Relaxed structures: P4/nmm PaAs2(001) on P-4m2 AlInP2(001) [zincblende (100)]

2 cells of PaAs2(001) on 2 of AlInP2(001), with [1-10] along [110]; the film is strained by +0.1% and +0.1% in the plane and +0.1% along its normal. The learned potential PET-MAD placed the film on the substrate, for up to three pairs of terminations. DFT then relaxed up to 6 Å on each side of the interface, with the rest of the substrate held and the rest of the film rigid, and the same atoms of each slab alone.

The interface (8 Al, 16 As, 8 In, 16 P and 8 Pa atoms), relaxed in r2SCAN+rVV10:
56
Lattice="3.9996 3.9996 0 -3.9996 3.9996 0 0 0 50.4" pbc="T T F"
In -0.004 0.006 6.903
P -0.002 2.36 7.205
P -0.002 5.654 7.204
Al 1.999 2.001 8.565
Al 1.997 5.999 8.563
P -2.015 4.001 9.883
P 2.019 3.999 9.884
In 0 0 11.428
In 0 4 11.428
P 0 2 12.978
P 0 5.999 12.978
Al -2 2 14.272
Al 2 2 14.272
P -2 4 15.566
P 2 4 15.566
In 0 0 17.116
In 0 4 17.116
P 0 2 18.665
P 0 5.999 18.665
Al -2 2 19.96
Al 2 2 19.96
P -2 4 21.254
P 2 4 21.254
In 0 0 22.823
In 0 3.999 22.781
P 0 2.033 24.353
P 0 5.966 24.353
Al -1.999 2 25.672
Al 2 2 25.672
P -2.378 4 26.995
P 2.38 4 26.995
In 0.001 4 27.464
As 0 2.011 29.464
As 0 5.987 29.463
Pa -2.008 3.999 30.133
Pa 2.009 3.999 30.134
As -1.996 2.001 32.394
As -0.001 3.998 32.397
As -1.997 5.999 32.394
As -0.002 7.996 32.392
Pa 0.002 1.999 34.647
Pa 0.002 5.998 34.647
As -1.998 3.998 35.322
As 2.002 3.998 35.322
As 0.009 1.996 37.583
As 0.009 5.996 37.583
Pa -1.991 3.996 38.257
Pa 2.009 3.996 38.257
As -3.99 3.993 40.529
As 0.009 3.993 40.529
As -1.999 5.99 40.528
As 2.001 5.99 40.528
Pa 0.002 2.003 42.767
Pa 0.002 6.002 42.767
As -2 4 43.518
As 2 4 43.518

The strained slab of P4/nmm PaAs2(001) alone (16 As and 8 Pa atoms), relaxed in r2SCAN+rVV10:
24
Lattice="3.9996 3.9996 0 -3.9996 3.9996 0 0 0 28" pbc="T T F"
As 0.006 2 6.937
As 0.006 6 6.937
Pa -1.994 4 7.74
Pa 2.006 4 7.74
As -1.993 2 9.941
As -3.993 4 9.941
As 0.007 4 9.941
As -1.993 6 9.941
Pa 0.007 2.001 12.194
Pa 0.007 6 12.194
As -1.992 4 12.868
As 2.008 4 12.868
As 0.014 1.998 15.129
As 0.014 5.998 15.129
Pa -1.985 3.998 15.803
Pa 2.014 3.998 15.803
As -3.985 3.995 18.075
As 0.015 3.995 18.075
As -1.993 5.992 18.074
As 2.006 5.992 18.074
Pa 0.007 2.005 20.313
Pa 0.007 6.004 20.313
As -1.994 4.002 21.064
As 2.006 4.002 21.064
